Relaxed structures: Fd-3m TiW(100) [bcc (100)] on Pnma MgB4(101)

2 cells of TiW(100) on 1 of MgB4(101), with [011] along [010]; the film is strained by +2.5% and −2.4% in the plane and +0.0% along its normal. The learned potential PET-MAD placed the film on the substrate, for up to three pairs of terminations. DFT then relaxed up to 6 Å on each side of the interface, with the rest of the substrate held and the rest of the film rigid, and the same atoms of each slab alone.

The interface (80 B, 20 Mg, 16 Ti and 16 W atoms), relaxed in r2SCAN+rVV10:
132
Lattice="4.3772 0 0 0 9.1951 0 0 0 48" pbc="T T F"
Mg 1.054 3.664 7.339
B 1.095 1.339 7.424
Mg 3.278 8.069 7.447
B 3.278 4.794 8.11
B 2.468 0.978 8.156
B 4.099 0.983 8.155
B 1.091 7.323 8.364
B 2.433 6.303 8.648
B 1.093 9.064 8.586
B 4.125 6.303 8.652
B 0.247 4.694 9.319
B 1.932 4.689 9.307
B 3.283 1.929 9.485
B 3.279 3.665 9.544
B 0.256 0.793 9.906
B 1.936 0.791 9.905
B 1.092 6.197 9.874
Mg 3.284 7.725 10.475
Mg 1.097 2.892 10.752
B 3.284 0.847 10.934
B 1.094 6.79 11.52
Mg 3.286 4.773 11.63
Mg 1.094 9.086 12.037
B 3.283 1.475 12.55
B 2.443 6.842 12.566
B 4.123 6.842 12.566
B 1.094 3.997 12.871
B 1.094 5.732 13.009
B 2.443 2.99 13.117
B 4.123 2.99 13.117
B 0.254 1.376 13.74
B 1.934 1.376 13.74
B 3.283 7.829 13.848
B 3.283 0.369 13.987
B 1.094 2.891 14.308
B 0.254 6.719 14.292
B 1.934 6.719 14.292
Mg 3.283 4.475 14.821
Mg 1.094 8.783 15.213
B 3.283 6.778 15.327
B 1.094 3.532 15.927
Mg 3.283 1.527 16.041
Mg 1.094 5.835 16.433
B 3.283 7.419 16.946
B 2.443 3.591 16.962
B 4.123 3.591 16.962
B 1.094 0.746 17.267
B 1.094 2.482 17.405
B 2.443 8.934 17.514
B 4.123 8.934 17.514
B 0.254 7.32 18.136
B 1.934 7.32 18.136
B 3.283 4.578 18.244
B 3.283 6.313 18.383
B 0.254 3.468 18.688
B 1.934 3.468 18.688
B 1.094 8.835 18.704
Mg 3.283 1.224 19.217
Mg 1.094 5.532 19.609
B 3.283 3.527 19.723
B 1.094 0.281 20.323
Mg 3.283 7.471 20.437
Mg 1.094 2.584 20.829
B 3.283 4.168 21.341
B 2.443 0.34 21.358
B 4.123 0.34 21.358
B 1.094 6.69 21.663
B 1.094 8.426 21.801
B 2.443 5.683 21.909
B 4.123 5.683 21.909
B 0.254 4.069 22.532
B 1.934 4.069 22.532
B 3.283 1.327 22.64
B 3.283 3.062 22.779
B 0.254 0.217 23.084
B 1.934 0.217 23.084
B 1.094 5.584 23.1
Mg 3.26 7.121 23.64
Mg 1.108 2.28 23.971
B 3.295 0.23 24.119
B 1.016 6.203 24.744
Mg 3.275 4.153 24.898
Mg 1.082 8.531 25.151
B 3.326 0.823 25.755
B 4.037 6.221 25.795
B 2.345 6.257 25.817
B 1.167 3.346 26.043
B 1.036 5.092 26.153
B 4.215 2.324 26.25
B 2.546 2.371 26.319
B 0.323 0.759 26.913
B 1.999 0.75 26.906
B 3.205 7.174 27.141
B 3.316 8.952 27.308
B 1.278 2.23 27.498
B 0.127 6.008 27.495
B 1.824 5.989 27.526
Mg 4.166 3.78 28.056
Mg 0.97 8.143 28.11
B 3.101 5.918 28.648
Ti 0.46 1.311 29.549
Ti 0.816 5.85 29.673
W 2.222 3.377 29.77
W 3.01 8.169 29.822
Ti 0.404 3.505 31.212
W 2.88 5.827 31.19
Ti 0.696 8.159 31.177
W 2.72 1.234 31.253
W 0.575 1.212 32.813
Ti 2.741 3.552 32.792
W 0.64 5.825 32.779
Ti 2.821 8.097 32.788
Ti 2.78 1.201 34.371
W 0.589 3.509 34.415
Ti 2.815 5.801 34.397
W 0.615 8.109 34.409
Ti 0.601 1.207 35.947
W 2.789 3.506 35.947
Ti 0.601 5.804 35.947
W 2.789 8.103 35.947
W 2.789 1.206 37.515
W 2.789 5.804 37.515
Ti 0.598 3.506 37.558
Ti 0.598 8.104 37.558
W 0.6 1.206 39.126
Ti 2.788 3.506 39.14
W 0.6 5.804 39.126
Ti 2.788 8.103 39.14
W 0.599 3.506 40.465
W 0.599 8.103 40.465
Ti 2.795 1.211 40.719
Ti 2.795 5.808 40.719

The slab of Pnma MgB4(101) alone (80 B and 20 Mg atoms), relaxed in r2SCAN+rVV10:
100
Lattice="4.3772 0 0 0 9.1951 0 0 0 34.56" pbc="T T F"
Mg 1.054 3.664 6.794
B 1.095 1.339 6.879
Mg 3.278 8.069 6.903
B 2.468 0.978 7.612
B 4.099 0.983 7.61
B 3.278 4.794 7.566
B 1.091 7.323 7.819
B 1.093 9.064 8.041
B 2.433 6.303 8.103
B 4.125 6.303 8.108
B 0.247 4.694 8.775
B 1.932 4.689 8.762
B 3.283 1.929 8.94
B 3.279 3.665 8.999
B 1.092 6.197 9.33
B 0.256 0.793 9.362
B 1.936 0.791 9.36
Mg 3.284 7.725 9.93
Mg 1.097 2.892 10.207
B 3.284 0.847 10.39
B 1.094 6.79 10.976
Mg 3.286 4.773 11.085
Mg 1.094 9.086 11.492
B 3.283 1.475 12.005
B 2.443 6.842 12.022
B 4.123 6.842 12.022
B 1.094 3.997 12.326
B 1.094 5.732 12.465
B 2.443 2.99 12.573
B 4.123 2.99 12.573
B 0.254 1.376 13.196
B 1.934 1.376 13.196
B 3.283 7.829 13.304
B 3.283 0.369 13.442
B 0.254 6.719 13.747
B 1.934 6.719 13.747
B 1.094 2.891 13.764
Mg 3.283 4.475 14.276
Mg 1.094 8.783 14.668
B 3.283 6.778 14.782
B 1.094 3.532 15.383
Mg 3.283 1.527 15.496
Mg 1.094 5.835 15.888
B 2.443 3.591 16.418
B 4.123 3.591 16.418
B 3.283 7.419 16.401
B 1.094 0.746 16.722
B 1.094 2.482 16.861
B 2.443 8.934 16.969
B 4.123 8.934 16.969
B 0.254 7.32 17.592
B 1.934 7.32 17.592
B 3.283 4.578 17.7
B 3.283 6.313 17.838
B 0.254 3.468 18.143
B 1.934 3.468 18.143
B 1.094 8.835 18.159
Mg 3.283 1.224 18.672
Mg 1.094 5.532 19.064
B 3.283 3.527 19.178
B 1.094 0.281 19.778
Mg 3.283 7.471 19.892
Mg 1.094 2.584 20.284
B 2.443 0.34 20.814
B 4.123 0.34 20.814
B 3.283 4.168 20.797
B 1.094 6.69 21.118
B 1.094 8.426 21.257
B 2.443 5.683 21.365
B 4.123 5.683 21.365
B 0.254 4.069 21.988
B 1.934 4.069 21.988
B 3.283 1.327 22.096
B 3.283 3.062 22.234
B 0.254 0.217 22.539
B 1.934 0.217 22.539
B 1.094 5.584 22.555
Mg 3.283 7.156 23.056
Mg 1.095 2.29 23.455
B 3.283 0.259 23.585
B 1.095 6.24 24.157
Mg 3.283 4.16 24.386
Mg 1.094 8.563 24.645
B 3.283 0.853 25.238
B 2.444 6.288 25.173
B 4.122 6.288 25.173
B 1.095 3.399 25.524
B 1.094 5.145 25.63
B 2.439 2.392 25.795
B 4.128 2.392 25.795
B 0.253 0.792 26.424
B 1.935 0.792 26.424
B 3.282 7.205 26.489
B 3.282 8.963 26.764
B 0.282 6.116 26.911
B 1.905 6.117 26.911
B 1.094 2.326 26.992
B 3.282 5.72 27.618
Mg 1.094 8.269 27.676
Mg 3.285 3.321 27.853

The strained slab of Fd-3m TiW(100) [bcc (100)] alone (16 Ti and 16 W atoms), relaxed in r2SCAN+rVV10:
32
Lattice="4.3772 0 0 0 9.1951 0 0 0 25.6" pbc="T T F"
Ti 0.568 1.122 7.313
Ti 0.568 5.72 7.313
W 2.756 3.417 7.571
W 2.757 8.015 7.571
Ti 0.568 3.419 8.823
Ti 0.568 8.017 8.823
W 2.756 1.12 8.87
W 2.756 5.718 8.87
W 0.568 1.12 10.422
Ti 2.756 3.42 10.41
W 0.568 5.718 10.422
Ti 2.756 8.017 10.411
Ti 2.756 1.12 12.039
Ti 2.756 5.718 12.039
W 0.568 3.419 12.054
W 0.568 8.016 12.055
Ti 0.568 1.12 13.586
W 2.756 3.419 13.585
Ti 0.568 5.718 13.586
W 2.756 8.016 13.585
W 2.756 1.12 15.154
Ti 0.565 3.42 15.196
W 2.756 5.717 15.154
Ti 0.565 8.017 15.196
W 0.567 1.119 16.765
Ti 2.755 3.419 16.779
W 0.567 5.717 16.765
Ti 2.755 8.016 16.779
W 0.566 3.419 18.104
W 0.566 8.016 18.104
Ti 2.762 1.124 18.358
Ti 2.762 5.721 18.358
